Relaxed structures from a DFT study of these cases:
- tricarbonyl(trimethylenemethane)ruthenium adsorbed on a full inhibitor layer of bis(dimethylamino)dimethylsilane (bound by SiMe2(NMe2)2 → SiC6H17N2* + ½ H2; 1.2 per nm²) on bare Pt(111)
- the reaction Ru(tmm)(CO)3 → Ru(tmm)(CO)2* + CO* (Ru(tmm)(CO)3 = tricarbonyl(trimethylenemethane)ruthenium) at a full inhibitor layer of bis(dimethylamino)dimethylsilane (bound by SiMe2(NMe2)2 → SiC6H17N2* + ½ H2; 1.2 per nm²) on bare Pt(111)
- tricarbonyl(trimethylenemethane)ruthenium adsorbed on a full inhibitor layer of bis(dimethylamino)dimethylsilane (bound by SiMe2(NMe2)2 → SiC6H17N2* + ½ H2; 1.2 per nm²), less one molecule per cell, on bare Pt(111)
- the reaction Ru(tmm)(CO)3 → Ru(tmm)(CO)2* + CO* (Ru(tmm)(CO)3 = tricarbonyl(trimethylenemethane)ruthenium) at a full inhibitor layer of bis(dimethylamino)dimethylsilane (bound by SiMe2(NMe2)2 → SiC6H17N2* + ½ H2; 1.2 per nm²), less one molecule per cell, on bare Pt(111)

They can include metastable forms and reference structures, such as a clean host or a free molecule. Learned potentials proposed many of the starting structures, and made any amorphous part.

A slab (C19H40N4O3Pt100RuSi2), relaxed in r2SCAN+rVV10 with the first 50 atoms held:
169
Lattice="13.878 0 0 -6.939 12.0187 0 0 0 27.5" pbc="T T F"
Pt 0 1.602 6
Pt 2.776 1.602 6
Pt 5.551 1.602 6
Pt 8.327 1.602 6
Pt 11.102 1.602 6
Pt -1.388 4.006 6
Pt 1.388 4.006 6
Pt 4.163 4.006 6
Pt 6.939 4.006 6
Pt 9.715 4.006 6
Pt -2.776 6.41 6
Pt 0 6.41 6
Pt 2.776 6.41 6
Pt 5.551 6.41 6
Pt 8.327 6.41 6
Pt -4.163 8.814 6
Pt -1.388 8.814 6
Pt 1.388 8.814 6
Pt 4.163 8.814 6
Pt 6.939 8.814 6
Pt -5.551 11.217 6
Pt -2.776 11.217 6
Pt 0 11.217 6
Pt 2.776 11.217 6
Pt 5.551 11.217 6
Pt 1.388 0.801 8.266
Pt 4.163 0.801 8.266
Pt 6.939 0.801 8.266
Pt 9.715 0.801 8.266
Pt 12.49 0.801 8.266
Pt 0 3.205 8.266
Pt 2.776 3.205 8.266
Pt 5.551 3.205 8.266
Pt 8.327 3.205 8.266
Pt 11.102 3.205 8.266
Pt -1.388 5.609 8.266
Pt 1.388 5.609 8.266
Pt 4.163 5.609 8.266
Pt 6.939 5.609 8.266
Pt 9.715 5.609 8.266
Pt -2.776 8.012 8.266
Pt 0 8.012 8.266
Pt 2.776 8.012 8.266
Pt 5.551 8.012 8.266
Pt 8.327 8.012 8.266
Pt -4.163 10.416 8.266
Pt -1.388 10.416 8.266
Pt 1.388 10.416 8.266
Pt 4.163 10.416 8.266
Pt 6.939 10.416 8.266
Pt 2.799 0.037 10.509
Pt 6.978 2.352 10.5
Pt 9.709 2.373 10.509
Pt 12.487 2.404 10.468
Pt -2.777 4.836 10.517
Pt 0.035 4.782 10.512
Pt 5.523 4.779 10.501
Pt 8.314 4.825 10.51
Pt -1.422 7.194 10.512
Pt 1.398 7.214 10.466
Pt 4.186 7.206 10.463
Pt -2.802 9.593 10.508
Pt -0.001 9.615 10.513
Pt 2.823 9.628 10.518
Pt 5.639 9.571 10.528
Pt -6.912 12.012 10.467
Pt -1.334 11.992 10.514
Pt 4.176 11.981 10.531
Pt 1.417 2.419 10.592
Pt 4.163 2.399 10.573
Pt 2.778 4.778 10.573
Pt 6.982 7.215 10.613
Pt 9.703 7.187 10.588
Pt -5.524 9.568 10.554
Pt 1.428 11.991 10.639
Pt -0.02 1.582 12.741
Pt 6.904 3.874 12.696
Pt 9.741 3.91 12.729
Pt 0.013 6.421 12.708
Pt 2.815 6.425 12.737
Pt 5.524 6.373 12.746
Pt 1.498 8.777 12.742
Pt -1.186 8.884 12.725
Pt -5.497 11.195 12.728
Pt -2.726 11.241 12.731
Pt 5.65 11.177 12.745
Pt 5.545 1.561 12.751
Pt 11.177 1.573 12.763
Pt -1.419 4.005 12.75
Pt 4.274 8.765 12.76
Pt -4.087 8.845 12.881
Pt 8.409 1.534 12.957
Pt 2.738 1.598 12.955
Pt 1.326 4.045 12.955
Pt 4.161 3.997 12.958
Pt 8.239 6.209 12.961
Pt -2.805 6.374 12.985
Pt 2.91 11.143 12.966
Pt 0.065 11.22 12.97
Pt 7.035 8.807 13.156
C -2.877 7.943 14.311
O -1.867 8.462 14.809
C 7.926 5.851 14.851
C 4.174 4.069 15.018
C 0.016 11.042 15.023
H 0.457 1.195 15.107
N 2.547 1.58 15.194
N 8.458 1.583 15.183
N 1.208 4.25 15.169
H 2.331 6.069 15.228
H 0.575 6.264 15.189
Ru 9.231 7.382 15.24
H 3.736 9.054 15.215
C 6.91 9.322 15.192
H 6.899 10.411 15.157
N 2.975 11.021 15.189
H 11.354 0.555 15.312
H 6.363 1.529 15.292
H 10.484 2.229 15.253
H -0.394 2.857 15.349
H 7.062 3.144 15.276
H 4.284 5.112 15.333
H 1.982 9.139 15.327
H -0.001 9.98 15.282
H -3.138 11.912 15.279
H 5.063 3.554 15.386
H -0.861 4.551 15.388
H -0.92 11.458 15.403
H -5.467 11.817 15.409
H 9.286 3.492 15.471
O 7.219 5.148 15.485
H 5.93 8.937 15.479
H 5.049 10.948 15.46
C 1.341 0.854 15.648
H 4.61 1.426 15.598
C 1.39 5.663 15.606
H -4.269 10.116 15.57
C 7.175 2.142 15.672
C 9.529 2.458 15.72
Si 2.652 3.311 15.697
C -0.106 3.834 15.722
C 2.907 9.612 15.661
C 4.222 11.595 15.742
Si 1.488 11.88 15.712
C 3.703 0.861 15.778
C 7.931 8.852 16.152
C -4.598 9.329 16.235
C -3.646 6.466 16.476
H 1.207 0.963 16.732
H 1.354 5.723 16.701
H 7.159 2.186 16.768
H 9.594 2.361 16.811
H -0.074 3.838 16.819
H 6.774 7.144 16.794
H 2.986 9.576 16.755
H 4.168 11.652 16.837
H 3.56 0.71 16.856
C 7.712 7.674 16.894
O -2.98 5.887 17.22
H -4.079 9.258 17.184
C 2.65 3.312 17.575
C 1.486 11.877 17.59
H 8.254 7.513 17.818
H 3.556 2.827 17.946
H 2.669 4.338 17.949
H 7.477 0.256 17.96
H 1.794 2.811 18.03
H 1.555 10.851 17.958
H 9.228 0.433 18.054

A slab (C19H40N4O3Pt100RuSi2), relaxed in r2SCAN+rVV10 with the first 50 atoms held:
169
Lattice="13.878 0 0 -6.939 12.0187 0 0 0 27.5" pbc="T T F"
Pt 0 1.602 6
Pt 2.776 1.602 6
Pt 5.551 1.602 6
Pt 8.327 1.602 6
Pt 11.102 1.602 6
Pt -1.388 4.006 6
Pt 1.388 4.006 6
Pt 4.163 4.006 6
Pt 6.939 4.006 6
Pt 9.715 4.006 6
Pt -2.776 6.41 6
Pt 0 6.41 6
Pt 2.776 6.41 6
Pt 5.551 6.41 6
Pt 8.327 6.41 6
Pt -4.163 8.814 6
Pt -1.388 8.814 6
Pt 1.388 8.814 6
Pt 4.163 8.814 6
Pt 6.939 8.814 6
Pt -5.551 11.217 6
Pt -2.776 11.217 6
Pt 0 11.217 6
Pt 2.776 11.217 6
Pt 5.551 11.217 6
Pt 1.388 0.801 8.266
Pt 4.163 0.801 8.266
Pt 6.939 0.801 8.266
Pt 9.715 0.801 8.266
Pt 12.49 0.801 8.266
Pt 0 3.205 8.266
Pt 2.776 3.205 8.266
Pt 5.551 3.205 8.266
Pt 8.327 3.205 8.266
Pt 11.102 3.205 8.266
Pt -1.388 5.609 8.266
Pt 1.388 5.609 8.266
Pt 4.163 5.609 8.266
Pt 6.939 5.609 8.266
Pt 9.715 5.609 8.266
Pt -2.776 8.012 8.266
Pt 0 8.012 8.266
Pt 2.776 8.012 8.266
Pt 5.551 8.012 8.266
Pt 8.327 8.012 8.266
Pt -4.163 10.416 8.266
Pt -1.388 10.416 8.266
Pt 1.388 10.416 8.266
Pt 4.163 10.416 8.266
Pt 6.939 10.416 8.266
Pt 0.006 0.002 10.465
Pt 2.786 0.036 10.507
Pt 6.97 2.342 10.499
Pt -1.394 2.413 10.468
Pt 9.705 2.37 10.508
Pt -2.774 4.833 10.528
Pt 0.034 4.794 10.55
Pt 5.523 4.778 10.496
Pt 8.307 4.816 10.508
Pt -1.416 7.192 10.51
Pt 1.37 7.197 10.483
Pt 4.169 7.203 10.463
Pt -2.789 9.593 10.494
Pt -0.009 9.62 10.516
Pt 2.808 9.616 10.518
Pt 5.625 9.567 10.536
Pt 8.342 9.579 10.529
Pt -1.353 11.988 10.513
Pt 4.165 11.975 10.526
Pt 1.407 2.428 10.601
Pt 4.153 2.396 10.57
Pt 2.779 4.777 10.576
Pt 6.976 7.223 10.609
Pt 9.718 7.175 10.609
Pt 1.418 11.985 10.643
Pt 5.527 1.536 12.747
Pt -0.033 1.579 12.75
Pt 6.89 3.851 12.695
Pt 9.742 3.916 12.731
Pt 2.79 6.442 12.734
Pt 5.511 6.371 12.733
Pt 1.423 8.795 12.709
Pt -5.537 11.22 12.722
Pt -2.776 11.224 12.746
Pt 5.618 11.173 12.744
Pt 11.155 1.563 12.756
Pt -1.429 3.97 12.765
Pt -0.034 6.43 12.812
Pt -1.392 8.836 12.808
Pt 4.261 8.761 12.764
Pt -4.133 8.874 12.792
Pt 4.159 3.995 12.947
Pt 8.24 6.168 12.915
Pt 8.385 1.514 12.954
Pt 2.729 1.608 12.957
Pt 1.32 4.073 12.985
Pt 2.871 11.132 12.959
Pt -0.006 11.171 12.953
Pt -2.826 6.408 13.09
Pt 7.029 8.802 13.178
C -1.275 7.335 14.195
C 7.89 5.948 14.855
C 4.254 4.026 15.007
Ru 9.125 7.506 14.99
C -0.05 11.052 15.013
H 0.468 1.277 15.123
H 6.878 10.473 15.14
N 2.57 1.579 15.197
N 8.461 1.571 15.166
H 10.514 2.132 15.214
N 1.314 4.276 15.205
H 2.548 6.024 15.244
H 3.628 8.992 15.195
C 6.964 9.389 15.207
N 2.914 10.977 15.181
H -3.126 11.899 15.239
H 11.368 0.442 15.303
H 6.366 1.63 15.287
H 7.155 3.206 15.296
H 5.136 3.474 15.328
H 4.414 5.055 15.338
H 0.81 6.326 15.347
H 1.871 9.117 15.29
H -0.109 10.001 15.315
H -4.225 10.246 15.268
H -0.375 2.992 15.378
H 9.372 3.446 15.43
O -1.108 7.461 15.375
H -0.964 11.523 15.382
H -0.72 4.714 15.517
O 7.211 5.267 15.54
H 4.969 10.809 15.533
H -5.513 11.862 15.457
H 4.626 1.39 15.63
H 6.031 8.947 15.561
C 2.804 9.565 15.636
C 1.339 0.908 15.668
C 7.214 2.19 15.672
C 9.573 2.404 15.687
Si 2.731 3.297 15.712
C 1.609 5.667 15.67
Si 1.442 11.866 15.695
C 3.709 0.827 15.772
C -0.009 3.93 15.784
C 4.17 11.509 15.759
C -3.622 6.506 16.038
C -4.457 9.469 15.981
C 8.083 8.993 16.095
O -3.023 5.808 16.734
H 2.869 9.514 16.73
H 3.548 0.637 16.84
H 1.212 1.047 16.75
H 7.206 2.216 16.77
H 9.644 2.316 16.778
H 1.653 5.686 16.766
H -3.781 9.359 16.822
H 4.081 11.609 16.848
H 0.055 3.878 16.878
H 7.026 7.286 16.908
C 7.975 7.805 16.86
C 2.769 3.281 17.59
C 1.424 11.874 17.573
H 8.636 7.659 17.706
H 7.379 0.171 17.927
H 3.622 2.692 17.937
H 9.107 0.506 18.038
H 2.916 4.293 17.971
H 1.581 10.863 17.956
H 1.872 2.876 18.062

A slab (C13H23N2O3Pt100RuSi), relaxed in r2SCAN+rVV10 with the first 50 atoms held:
143
Lattice="13.878 0 0 -6.939 12.0187 0 0 0 25" pbc="T T F"
Pt 0 1.602 6
Pt 2.776 1.602 6
Pt 5.551 1.602 6
Pt 8.327 1.602 6
Pt 11.102 1.602 6
Pt -1.388 4.006 6
Pt 1.388 4.006 6
Pt 4.163 4.006 6
Pt 6.939 4.006 6
Pt 9.715 4.006 6
Pt -2.776 6.41 6
Pt 0 6.41 6
Pt 2.776 6.41 6
Pt 5.551 6.41 6
Pt 8.327 6.41 6
Pt -4.163 8.814 6
Pt -1.388 8.814 6
Pt 1.388 8.814 6
Pt 4.163 8.814 6
Pt 6.939 8.814 6
Pt -5.551 11.217 6
Pt -2.776 11.217 6
Pt 0 11.217 6
Pt 2.776 11.217 6
Pt 5.551 11.217 6
Pt 1.388 0.801 8.266
Pt 4.163 0.801 8.266
Pt 6.939 0.801 8.266
Pt 9.715 0.801 8.266
Pt 12.49 0.801 8.266
Pt 0 3.205 8.266
Pt 2.776 3.205 8.266
Pt 5.551 3.205 8.266
Pt 8.327 3.205 8.266
Pt 11.102 3.205 8.266
Pt -1.388 5.609 8.266
Pt 1.388 5.609 8.266
Pt 4.163 5.609 8.266
Pt 6.939 5.609 8.266
Pt 9.715 5.609 8.266
Pt -2.776 8.012 8.266
Pt 0 8.012 8.266
Pt 2.776 8.012 8.266
Pt 5.551 8.012 8.266
Pt 8.327 8.012 8.266
Pt -4.163 10.416 8.266
Pt -1.388 10.416 8.266
Pt 1.388 10.416 8.266
Pt 4.163 10.416 8.266
Pt 6.939 10.416 8.266
Pt 0.007 0.018 10.524
Pt 2.797 0.023 10.524
Pt 5.57 0.009 10.536
Pt -1.377 2.391 10.507
Pt 1.391 2.363 10.515
Pt 6.948 2.388 10.542
Pt 9.69 2.388 10.528
Pt -0.004 4.823 10.51
Pt 2.764 4.8 10.545
Pt 5.499 4.781 10.539
Pt 8.303 4.809 10.49
Pt 11.099 4.808 10.48
Pt -4.142 7.206 10.5
Pt 1.37 7.214 10.522
Pt 4.16 7.212 10.474
Pt 6.943 7.206 10.487
Pt -5.526 9.617 10.49
Pt -2.757 9.61 10.501
Pt -0.008 9.65 10.527
Pt 2.767 9.64 10.528
Pt 5.572 9.618 10.481
Pt 4.138 12.001 10.539
Pt 8.327 0.004 10.648
Pt 4.135 2.426 10.579
Pt -1.34 7.192 10.579
Pt 1.277 3.905 12.682
Pt 9.707 4.054 12.749
Pt 2.814 6.547 12.748
Pt 1.353 8.822 12.742
Pt 4.22 8.835 12.741
Pt 5.494 1.634 12.763
Pt 11.105 1.618 12.751
Pt -1.459 4.002 12.759
Pt 6.917 4.058 12.759
Pt -2.784 6.413 12.802
Pt 8.327 6.427 12.787
Pt 5.589 6.458 12.762
Pt -4.144 8.795 12.794
Pt -1.397 8.782 12.797
Pt 6.977 8.814 12.783
Pt -5.539 11.167 12.769
Pt -2.799 11.203 12.777
Pt 5.596 11.193 12.757
Pt -0.039 1.573 12.938
Pt 2.749 1.563 12.967
Pt 8.304 1.641 12.951
Pt -0.058 11.2 12.959
Pt 2.796 11.226 12.956
Pt 4.12 4.086 13.05
Pt 0.019 6.356 13.098
Ru 2.091 5.16 14.792
C 0.079 1.759 15.011
C 3.934 4.301 15.043
C -0.128 11.175 15.021
C 2.548 1.478 15.056
N 8.316 1.731 15.134
C 0.186 5.895 15.07
N 2.85 11.132 15.138
H 2.357 0.413 15.218
H 10.378 2.26 15.235
H 7.012 3.388 15.233
H 3.584 9.153 15.238
H 11.299 0.604 15.278
H -0.009 0.711 15.316
H 6.185 1.832 15.277
H 1.82 9.26 15.27
C 1.387 2.29 15.411
H -0.757 2.356 15.377
H 9.252 3.603 15.368
H -0.191 10.138 15.364
H 4.931 10.961 15.38
H -1.048 11.668 15.351
H 3.479 1.791 15.522
C 7.064 2.372 15.63
C 2.739 9.727 15.629
Si 8.301 0 15.683
C 9.426 2.565 15.664
C 4.132 11.643 15.686
O 4.661 4.004 15.918
O -0.6 6.051 15.926
C 2.591 6.315 16.15
C 1.492 3.461 16.203
H 0.563 3.815 16.64
H 7.067 2.423 16.723
H 2.774 9.707 16.722
H 9.456 2.506 16.758
H 4.091 11.677 16.78
H 2.344 3.484 16.875
O 2.906 7.054 16.978
C 8.331 0.021 17.553
H 7.431 0.511 17.93
H 1.371 11.017 17.935
H 9.193 0.524 17.993

A slab (C13H23N2O3Pt100RuSi), relaxed in r2SCAN+rVV10 with the first 50 atoms held:
143
Lattice="13.878 0 0 -6.939 12.0187 0 0 0 25" pbc="T T F"
Pt 0 1.602 6
Pt 2.776 1.602 6
Pt 5.551 1.602 6
Pt 8.327 1.602 6
Pt 11.102 1.602 6
Pt -1.388 4.006 6
Pt 1.388 4.006 6
Pt 4.163 4.006 6
Pt 6.939 4.006 6
Pt 9.715 4.006 6
Pt -2.776 6.41 6
Pt 0 6.41 6
Pt 2.776 6.41 6
Pt 5.551 6.41 6
Pt 8.327 6.41 6
Pt -4.163 8.814 6
Pt -1.388 8.814 6
Pt 1.388 8.814 6
Pt 4.163 8.814 6
Pt 6.939 8.814 6
Pt -5.551 11.217 6
Pt -2.776 11.217 6
Pt 0 11.217 6
Pt 2.776 11.217 6
Pt 5.551 11.217 6
Pt 1.388 0.801 8.266
Pt 4.163 0.801 8.266
Pt 6.939 0.801 8.266
Pt 9.715 0.801 8.266
Pt 12.49 0.801 8.266
Pt 0 3.205 8.266
Pt 2.776 3.205 8.266
Pt 5.551 3.205 8.266
Pt 8.327 3.205 8.266
Pt 11.102 3.205 8.266
Pt -1.388 5.609 8.266
Pt 1.388 5.609 8.266
Pt 4.163 5.609 8.266
Pt 6.939 5.609 8.266
Pt 9.715 5.609 8.266
Pt -2.776 8.012 8.266
Pt 0 8.012 8.266
Pt 2.776 8.012 8.266
Pt 5.551 8.012 8.266
Pt 8.327 8.012 8.266
Pt -4.163 10.416 8.266
Pt -1.388 10.416 8.266
Pt 1.388 10.416 8.266
Pt 4.163 10.416 8.266
Pt 6.939 10.416 8.266
Pt 0.004 0.037 10.519
Pt 2.789 0.018 10.52
Pt -1.361 2.422 10.536
Pt 4.156 2.392 10.536
Pt 6.958 2.382 10.538
Pt 9.702 2.387 10.526
Pt -2.753 4.8 10.515
Pt 0.013 4.8 10.54
Pt 2.771 4.788 10.52
Pt 5.532 4.794 10.493
Pt 8.323 4.806 10.489
Pt -4.122 7.187 10.526
Pt -1.368 7.194 10.537
Pt 1.366 7.193 10.524
Pt 4.148 7.201 10.489
Pt 6.954 7.204 10.494
Pt -5.531 9.609 10.487
Pt -2.766 9.614 10.493
Pt 0.007 9.64 10.524
Pt 2.775 9.631 10.534
Pt 5.569 9.612 10.487
Pt -1.354 12.013 10.536
Pt 4.148 12.009 10.535
Pt 8.343 0 10.647
Pt 1.406 2.384 10.557
Pt 11.141 1.618 12.746
Pt 9.687 4.021 12.74
Pt 1.378 8.779 12.749
Pt 5.602 11.193 12.748
Pt 5.522 1.616 12.772
Pt 1.39 3.982 12.795
Pt 4.185 4.014 12.847
Pt 6.922 4.044 12.756
Pt 2.806 6.441 12.8
Pt 5.578 6.423 12.766
Pt 8.335 6.416 12.793
Pt -4.153 8.798 12.792
Pt -1.39 8.826 12.768
Pt 4.211 8.789 12.751
Pt 6.965 8.8 12.786
Pt -5.541 11.172 12.753
Pt -2.789 11.197 12.768
Pt 0.015 1.609 12.943
Pt -1.405 3.992 12.89
Pt -2.803 6.432 12.916
Pt 2.798 1.564 12.967
Pt 8.327 1.613 12.953
Pt 0.025 6.42 12.955
Pt -0.033 11.202 12.959
Pt 2.815 11.197 12.955
C -1.415 5.595 14.22
Ru 2.57 4.905 14.935
C 0.195 1.665 15.024
C -0.115 11.173 15.021
C 2.673 1.379 15.054
N 8.329 1.724 15.14
N 2.86 11.11 15.139
H 2.517 0.306 15.188
H 10.396 2.237 15.24
H 7.033 3.389 15.243
H 3.56 9.117 15.24
H 0.109 0.6 15.262
H 11.325 0.566 15.285
H 6.199 1.832 15.293
H 1.799 9.255 15.262
H -1.034 11.67 15.346
H -0.628 2.248 15.44
C 1.51 2.174 15.412
H 9.282 3.591 15.362
O -1.422 5.55 15.409
H -0.185 10.135 15.361
H 4.94 10.916 15.375
H 3.605 1.722 15.504
C 7.081 2.372 15.641
C 2.723 9.705 15.627
C 9.446 2.552 15.665
C 4.149 11.604 15.687
Si 1.378 12.009 15.684
C 4.15 4.934 15.852
C 1.897 6.203 16.035
C 1.635 3.352 16.205
O 5.156 4.92 16.423
H 0.693 3.757 16.566
H 7.096 2.425 16.735
O 1.51 7.052 16.716
H 2.744 9.682 16.721
H 9.474 2.502 16.759
H 4.11 11.633 16.782
H 2.396 3.266 16.977
C 8.352 0.009 17.555
H 7.472 0.53 17.937
H 1.358 11.006 17.935
H 9.232 0.482 17.993
